Relaxed surfaces of YbCa2O3 (P-3m1)

Miller indices refer to the conventional cell with roughly a = 3.4 Å, c = 8.4 Å. A slab's termination, or an adsorbate's site, needn't be the most stable one. Unless it was free, the lattice is the bulk crystal's, which may come from another functional.

A (10-12) slab (10 Ca, 15 O and 5 Yb atoms, net moment 1.3 μB), relaxed in r2SCAN:
30
Lattice="3.3858 0 0 0 10.1711 0 0 0 24.8467" pbc="T T F"
Ca 1.693 1.707 7.596
Ca 1.693 5.083 7.558
Yb 1.693 8.489 7.601
O 0 3.4 7.698
O 0 10.149 7.716
O 0 6.806 7.752
Ca 0 0.024 10.019
O 1.693 1.707 10.019
Ca 0 3.392 9.997
O 1.693 5.122 10.038
Yb 0 6.784 10.014
O 1.693 8.456 9.995
O 0 0.014 12.423
Ca 1.693 1.703 12.414
O 0 3.424 12.429
Yb 1.693 5.099 12.423
O 0 6.774 12.417
Ca 1.693 8.496 12.433
Ca 0 0.003 14.828
Yb 0 3.415 14.833
O 1.693 5.076 14.809
O 1.693 8.491 14.828
O 1.693 1.743 14.851
Ca 0 6.807 14.85
O 0 0.049 17.13
O 0 3.392 17.094
O 0 6.798 17.148
Yb 1.693 1.709 17.246
Ca 1.693 5.115 17.289
Ca 1.693 8.491 17.251

A (10-13) slab (12 Ca, 18 O and 6 Yb atoms, net moment 0.9 μB), relaxed in r2SCAN with the first 14 atoms held:
36
Lattice="3.3858 0 0 1.6929 12.1013 0 0 0 26.9652" pbc="T T F"
O 1.693 7.354 11.291
Ca 3.386 9.036 11.647
O 1.693 10.692 11.977
Ca 1.693 0.246 12.306
O 3.386 1.928 12.663
Yb 1.693 3.575 12.984
O 3.386 5.223 13.304
Ca 1.693 6.904 13.661
O 3.386 8.56 13.99
Ca 1.693 10.216 14.32
O 3.386 11.898 14.677
Yb 3.386 1.444 14.997
O 1.693 3.091 15.318
Ca 3.386 4.773 15.675
Ca 1.693 1.458 7.487
O 3.386 2.948 8.045
Ca 1.692 4.594 8.272
O 3.385 6.205 8.74
Yb 1.693 7.858 8.988
O 3.385 9.407 9.396
Ca 1.693 11.111 9.539
O 1.693 0.725 9.919
Ca 3.386 2.348 10.269
O 1.693 4.082 10.658
Yb 3.386 5.698 10.98
O 1.693 6.414 15.976
Ca 3.386 8.09 16.341
O 1.693 9.775 16.692
O 3.386 1.022 17.223
Yb 3.386 11.469 17.193
Ca 1.693 2.654 17.709
O 3.386 4.261 17.926
Ca 1.693 5.916 18.341
O 3.386 7.51 18.579
Yb 1.693 9.213 19.002
O 3.386 10.524 19.115

A (0001) slab (4 Ca, 6 O and 2 Yb atoms, net moment 1 μB), relaxed in r2SCAN with the first 5 atoms held:
12
Lattice="3.3858 0 0 -1.6929 2.9322 0 0 0 30.4467" pbc="T T F"
O 0 1.955 11.787
Yb 0 0 13.152
O 1.693 0.977 14.516
Ca 0 1.955 15.93
O 0 0 17.307
Ca 0 1.955 7.565
O 0 0 8.999
Ca 1.693 0.977 10.362
Ca 1.693 0.977 18.776
O 0 1.955 20.044
Yb 0 0 21.637
O 1.693 0.977 22.395

A (10-11) slab (16 Ca, 24 O and 8 Yb atoms, net moment 4 μB), relaxed in r2SCAN:
48
Lattice="6.7717 0 0 1.6929 8.8124 0 0 0 26.3006" pbc="T T F"
Yb 1.698 8.382 7.587
O 6.924 6.996 8.25
O 3.232 6.989 8.255
Ca 5.082 5.597 8.439
Ca 1.684 5.345 8.572
O 3.406 3.879 9.103
O 6.746 3.895 9.15
Ca 1.719 2.269 9.395
Ca 5.067 2.326 9.354
O 6.775 0.548 9.781
O 3.383 0.653 10.07
Yb 3.425 7.832 10.316
Yb 6.727 7.848 10.308
O 5.076 6.253 10.841
O 1.698 6.216 10.926
Ca 3.401 4.545 11.292
Ca 6.759 4.551 11.302
O 1.683 2.914 11.749
O 5.088 2.931 11.799
Ca 3.39 1.335 12.236
Ca 6.767 1.323 12.197
O 3.364 8.449 12.68
O 6.793 8.442 12.666
Yb 1.693 6.857 13.136
Yb 5.078 6.866 13.165
O 3.408 5.273 13.621
O 6.75 5.28 13.635
Ca 1.689 3.575 14.064
Ca 5.084 3.587 14.104
O 6.762 1.979 14.502
O 3.396 1.996 14.552
Ca 1.678 0.364 15.009
Ca 5.092 0.359 14.999
O 5.073 7.506 15.375
O 1.696 7.469 15.46
Yb 3.347 5.89 15.984
Yb 6.817 5.875 15.993
O 1.696 4.256 16.23
O 5.076 4.362 16.52
Ca 3.36 2.641 16.905
Ca 6.783 2.583 16.947
O 1.673 1.031 17.197
O 5.105 1.015 17.151
Ca 5.088 8.377 17.729
Ca 1.69 8.126 17.861
O 3.54 6.733 18.045
O 6.619 6.727 18.051
Yb 5.074 5.34 18.713
